Relaxed structures from a DFT study of a free-standing 0.63 nm thick (110) film of RhAl (Pm-3m); 3 atomic layers, with 8 O atoms/nm² adsorbed in an ordered layer on the top face

They can include metastable forms, forms that only their symmetry keeps from distorting, and reference structures, such as a clean host or a free molecule. Many lattices were held, and may come from another functional.

A film (3 Al, 1 O and 3 Rh atoms), relaxed in PBEsol:
7
Lattice="2.9774 0 0 0 4.2107 0 0 0 19.2" pbc="T T F"
Al 1.28 2.06 7.556
Rh 2.769 4.154 7.601
Al 1.281 4.199 9.589
Rh 2.769 2.065 9.689
Rh 2.77 4.148 11.539
Al 1.281 2 12.04
O 2.77 2.477 12.92

A film (3 Al, 1 O and 3 Rh atoms), relaxed in PBEsol:
7
Lattice="2.9774 0 0 0 4.2107 0 0 0 19.2" pbc="T T F"
Al 1.494 2.092 7.405
Rh 0.005 4.206 7.558
Al 1.494 4.172 9.53
Rh 0.005 2.056 9.637
Al 1.493 1.962 11.721
Rh 0.005 3.937 11.695
O 1.493 0.573 12.829

A film (3 Al, 1 O and 3 Rh atoms), relaxed in r2SCAN:
7
Lattice="2.9774 0 0 0 4.2107 0 0 0 19.2" pbc="T T F"
Al 1.599 2.059 7.513
Rh 0.111 4.176 7.549
Al 1.599 4.129 9.545
Rh 0.111 2.051 9.64
Rh 0.111 4.178 11.504
Al 1.599 2.108 12
O 0.111 1.701 12.878
